Relaxed structures: P42/mnm MgF2(100) on Fm-3m CsH(100)

3 cells of MgF2(100) on 2 of CsH(100), with [010] along [011]; the film is strained by −1.7% and −2.6% in the plane and +2.5% along its normal. The learned potential PET-MAD placed the film on the substrate, for up to three pairs of terminations. DFT then relaxed up to 6 Å on each side of the interface, with the rest of the substrate held and the rest of the film rigid, and the same atoms of each slab alone.

The interface (12 Cs, 48 F, 12 H and 24 Mg atoms), relaxed in r2SCAN+rVV10:
96
Lattice="4.4652 0 0 0 8.9303 0 0 0 50.4" pbc="T T F"
Cs 2.232 2.231 6.567
H 4.46 4.459 6.633
Cs 2.232 6.696 6.567
H 4.46 8.924 6.633
Cs 0.012 0.009 9.722
H 2.224 2.231 9.708
Cs 0.012 4.474 9.722
H 2.224 6.696 9.708
H 0 0 12.888
Cs 2.233 2.233 12.888
H 0 4.465 12.888
Cs 2.233 6.698 12.888
Cs 0 0 16.045
H 2.233 2.233 16.045
Cs 0 4.465 16.045
H 2.233 6.698 16.045
Cs 2.244 2.291 19.153
H 0.015 4.45 19.241
Cs 2.242 6.78 19.221
H 0.013 0.156 19.269
H 2.207 6.902 22.162
Cs 4.386 4.758 22.556
Cs 4.368 0.023 22.743
H 2.482 2.756 23.971
F 0.903 7.33 25.102
F 0.634 1.205 25.212
F 0.655 4.458 25.2
Mg 1.619 2.828 25.725
Mg 1.522 5.831 26.155
Mg 1.517 8.797 26.201
F 2.608 1.347 26.82
F 2.616 4.349 26.798
F 2.62 7.311 26.901
F 0.366 2.845 27.49
F 0.32 5.87 27.635
F 0.314 8.761 27.662
Mg 3.823 1.397 28.375
Mg 3.827 4.306 28.359
Mg 3.773 7.31 28.5
F 2.854 2.854 29.27
F 2.827 5.795 29.28
F 2.823 8.83 29.282
F 0.607 1.368 29.912
F 0.608 4.337 29.905
F 0.6 7.315 29.954
Mg 1.562 2.852 30.788
Mg 1.562 5.828 30.788
Mg 1.562 8.805 30.788
F 2.484 1.36 31.683
F 2.484 4.337 31.683
F 2.484 7.314 31.683
F 0.251 2.852 32.245
F 0.251 5.829 32.245
F 0.251 8.806 32.245
Mg 3.794 1.366 33.139
Mg 3.794 4.343 33.139
Mg 3.794 7.319 33.139
F 2.872 2.856 34.034
F 2.872 5.833 34.034
F 2.872 8.809 34.034
F 0.64 1.365 34.595
F 0.64 4.342 34.595
F 0.64 7.319 34.595
Mg 1.562 2.852 35.491
Mg 1.562 5.828 35.491
Mg 1.562 8.805 35.491
F 2.484 1.36 36.386
F 2.484 4.337 36.386
F 2.484 7.314 36.386
F 0.251 2.852 36.948
F 0.251 5.829 36.948
F 0.251 8.806 36.948
Mg 3.794 1.366 37.842
Mg 3.794 4.343 37.842
Mg 3.794 7.319 37.842
F 2.847 2.853 38.72
F 2.847 5.83 38.72
F 2.847 8.806 38.72
F 0.609 1.365 39.339
F 0.609 4.341 39.339
F 0.609 7.318 39.339
Mg 1.566 2.853 40.208
Mg 1.566 5.83 40.208
Mg 1.566 8.806 40.208
F 2.548 1.364 41.056
F 2.548 4.341 41.056
F 2.548 7.318 41.056
F 0.367 2.853 41.769
F 0.367 5.83 41.769
F 0.367 8.807 41.769
Mg 3.746 1.364 42.59
Mg 3.746 4.341 42.59
Mg 3.746 7.318 42.59
F 3.094 2.852 43.562
F 3.094 5.829 43.562
F 3.094 8.806 43.562

The strained slab of P42/mnm MgF2(100) alone (48 F and 24 Mg atoms), relaxed in r2SCAN+rVV10:
72
Lattice="4.4652 0 0 0 8.9303 0 0 0 32" pbc="T T F"
F 0.843 1.425 6.773
F 0.846 4.402 6.771
F 0.845 7.378 6.772
Mg 1.509 2.913 7.724
Mg 1.51 5.89 7.724
Mg 1.509 8.867 7.724
F 2.598 1.425 8.543
F 2.598 4.402 8.544
F 2.598 7.379 8.544
F 0.315 2.913 9.259
F 0.315 5.89 9.259
F 0.315 8.867 9.26
Mg 3.797 1.425 10.1
Mg 3.797 4.402 10.101
Mg 3.797 7.378 10.101
F 2.841 2.913 10.974
F 2.841 5.89 10.974
F 2.84 8.867 10.974
F 0.61 1.426 11.597
F 0.61 4.402 11.597
F 0.61 7.379 11.597
Mg 1.558 2.914 12.474
Mg 1.558 5.891 12.474
Mg 1.558 8.868 12.474
F 2.481 1.423 13.368
F 2.481 4.399 13.368
F 2.481 7.376 13.368
F 0.247 2.915 13.931
F 0.247 5.891 13.931
F 0.247 8.868 13.931
Mg 3.791 1.428 14.825
Mg 3.791 4.405 14.825
Mg 3.791 7.382 14.825
F 2.868 2.918 15.72
F 2.868 5.895 15.72
F 2.868 8.872 15.72
F 0.636 1.427 16.281
F 0.636 4.404 16.281
F 0.636 7.381 16.281
Mg 1.558 2.914 17.177
Mg 1.558 5.891 17.177
Mg 1.558 8.868 17.177
F 2.481 1.423 18.071
F 2.481 4.399 18.071
F 2.481 7.376 18.071
F 0.247 2.915 18.633
F 0.247 5.891 18.633
F 0.247 8.868 18.633
Mg 3.791 1.428 19.527
Mg 3.791 4.405 19.527
Mg 3.791 7.382 19.527
F 2.843 2.915 20.406
F 2.843 5.892 20.406
F 2.843 8.869 20.406
F 0.606 1.427 21.025
F 0.606 4.404 21.025
F 0.606 7.381 21.025
Mg 1.562 2.916 21.893
Mg 1.562 5.892 21.893
Mg 1.562 8.869 21.893
F 2.544 1.427 22.742
F 2.544 4.404 22.742
F 2.544 7.38 22.742
F 0.363 2.916 23.455
F 0.363 5.893 23.455
F 0.363 8.87 23.455
Mg 3.742 1.427 24.276
Mg 3.742 4.404 24.276
Mg 3.742 7.38 24.276
F 3.091 2.914 25.247
F 3.091 5.891 25.247
F 3.091 8.868 25.247
